Relaxed structures: P2/c ScNbO4(110) on Fm-3m HfO2(110)

1 cell of ScNbO4(110) on 2 of HfO2(110), with [001] along [001]; the film is strained by −0.9% and −4.4% in the plane and +3.2% along its normal. The learned potential PET-MAD placed the film on the substrate, for up to three pairs of terminations. DFT then relaxed up to 6 Å on each side of the interface, with the rest of the substrate held and the rest of the film rigid, and the same atoms of each slab alone.

The interface (22 Hf, 10 Nb, 84 O and 10 Sc atoms), relaxed in r2SCAN+rVV10:
126
Lattice="0 5.0379 0 -7.1247 0 0 0 0 51.2" pbc="T T F"
O -5.343 1.212 6.756
O -1.781 1.212 6.756
O -5.343 3.824 6.753
O -1.781 3.824 6.753
Hf -7.124 5.034 7.011
Hf -3.561 5.034 7.011
Hf -5.342 2.517 8.408
Hf -1.779 2.517 8.408
O -7.124 1.262 8.58
O -3.561 1.262 8.58
O -7.123 3.763 8.579
O -3.56 3.763 8.579
Hf -3.563 0 10.432
Hf -0.001 0 10.432
O -5.343 1.262 10.361
O -1.78 1.262 10.361
O -5.343 3.783 10.36
O -1.781 3.783 10.36
O -3.562 1.26 12.146
O 0 1.26 12.146
Hf -5.343 2.519 12.146
Hf -1.781 2.519 12.146
O -3.562 3.779 12.146
O 0 3.779 12.146
Hf -3.562 0 13.927
Hf 0 0 13.927
O -5.343 1.26 13.927
O -1.781 1.26 13.927
O -5.343 3.779 13.927
O -1.781 3.779 13.927
O -3.562 1.26 15.708
O 0 1.26 15.708
Hf -5.343 2.519 15.708
Hf -1.781 2.519 15.708
O -3.562 3.779 15.708
O 0 3.779 15.708
Hf -3.562 0 17.489
Hf 0 0 17.489
O -5.343 1.26 17.489
O -1.781 1.26 17.489
O -5.343 3.779 17.489
O -1.781 3.779 17.489
O -3.562 1.26 19.271
O 0 1.26 19.271
Hf -5.343 2.519 19.271
Hf -1.781 2.519 19.271
O -3.562 3.779 19.271
O 0 3.779 19.271
Hf -3.549 0.041 21.021
O -5.42 1.362 21.008
O -1.867 3.881 21.009
O -1.7 1.345 21.144
O -5.222 3.861 21.148
Hf -7.095 5.017 21.094
O -0.044 3.541 22.583
O -3.721 1.06 22.805
Hf -5.308 2.521 22.86
Hf -1.727 2.501 22.86
O -6.933 1.082 23.024
O -3.434 3.603 23.075
O -1.925 1.344 24.548
O -5.538 3.885 24.47
Hf -3.475 4.986 24.657
Hf -7.077 0.183 24.848
O -1.516 3.915 24.834
O -5.042 1.364 24.96
O -0.031 1.69 26.207
O -3.7 3.475 26.154
Sc -1.832 2.572 26.373
Nb -5.414 2.697 26.42
O -2.976 0.869 26.841
O -6.516 4.229 26.78
O -5.317 1.872 28.097
O -1.824 3.655 28.171
Sc -6.44 0.163 28.612
Nb -2.868 0.175 28.572
O -4.527 4.368 28.846
O -1.035 1.165 28.866
O -3.206 1.71 29.801
O -6.845 3.543 29.835
Sc -4.911 2.742 30.088
Nb -1.375 2.688 30.12
O -5.969 1.013 30.647
O -2.409 4.253 30.562
O -1.324 1.926 31.818
O -4.889 3.69 31.91
Nb -5.869 0.242 32.344
Sc -2.333 0.171 32.388
O -4.048 1.178 32.69
O -0.408 4.449 32.653
O -6.236 1.8 33.559
O -2.753 3.563 33.598
Nb -4.414 2.728 33.91
Sc -0.828 2.801 33.865
O -5.393 4.322 34.341
O -1.836 1.047 34.437
O -4.309 1.981 35.609
O -0.75 3.745 35.7
Nb -1.73 0.297 36.135
Sc -5.318 0.227 36.178
O -3.393 4.505 36.443
O -7.033 1.233 36.481
O -2.096 1.855 37.35
O -5.737 3.619 37.388
Nb -0.274 2.783 37.701
Sc -3.813 2.856 37.656
O -1.253 4.377 38.132
O -4.821 1.102 38.227
O -0.198 1.981 39.38
O -3.749 3.801 39.493
Nb -4.741 0.347 39.918
Sc -1.205 0.238 39.984
O -6.37 4.495 40.221
O -2.904 1.267 40.299
O -5.115 1.915 41.103
O -1.648 3.628 41.156
Sc -6.894 2.794 41.382
Nb -3.335 2.853 41.479
O -0.582 0.989 42.001
O -4.22 4.502 41.994
O -3.276 2.196 43.185
O -6.977 3.442 43.277
Nb -0.304 0.122 43.649
Sc -3.892 0.419 43.752
O -5.795 0.664 44.418
O -1.998 0.068 44.45

The strained slab of P2/c ScNbO4(110) alone (10 Nb, 40 O and 10 Sc atoms), relaxed in r2SCAN+rVV10:
60
Lattice="0 5.0379 0 -7.1247 0 0 0 0 32" pbc="T T F"
O -0.351 2.345 6.602
O -4.151 2.948 6.557
Sc -2.257 2.616 7.253
Nb -5.842 2.883 7.361
O -6.295 4.593 7.76
O -2.85 0.839 7.854
O -5.558 2.03 9.014
O -1.935 3.543 9.036
Sc -6.365 0.229 9.644
Nb -2.807 0.173 9.561
O -1.019 1.101 9.931
O -4.495 4.431 9.872
O -3.241 1.75 10.736
O -6.893 3.571 10.806
Sc -4.934 2.786 11.039
Nb -1.392 2.67 11.096
O -2.386 4.261 11.527
O -5.941 1.047 11.644
O -1.319 1.924 12.797
O -4.884 3.689 12.889
Nb -5.864 0.24 13.324
Sc -2.327 0.17 13.367
O -0.402 4.448 13.632
O -4.043 1.177 13.669
O -6.23 1.799 14.538
O -2.747 3.562 14.577
Sc -0.823 2.799 14.844
Nb -4.409 2.726 14.89
O -5.388 4.321 15.321
O -1.83 1.046 15.416
O -4.304 1.98 16.588
O -0.744 3.744 16.679
Nb -1.724 0.296 17.114
Sc -5.312 0.225 17.157
O -3.387 4.503 17.423
O -7.027 1.232 17.46
O -2.09 1.854 18.329
O -5.732 3.617 18.367
Sc -3.808 2.855 18.635
Nb -0.269 2.782 18.68
O -1.248 4.376 19.111
O -4.815 1.101 19.207
O -0.193 1.979 20.36
O -3.743 3.8 20.473
Nb -4.736 0.345 20.897
Sc -1.199 0.236 20.964
O -6.364 4.494 21.201
O -2.898 1.266 21.279
O -5.109 1.914 22.082
O -1.642 3.627 22.135
Sc -6.888 2.793 22.361
Nb -3.329 2.852 22.459
O -0.577 0.987 22.98
O -4.215 4.501 22.973
O -3.27 2.194 24.165
O -6.971 3.441 24.257
Nb -0.299 0.12 24.628
Sc -3.886 0.417 24.731
O -1.993 0.066 25.43
O -5.789 0.663 25.397
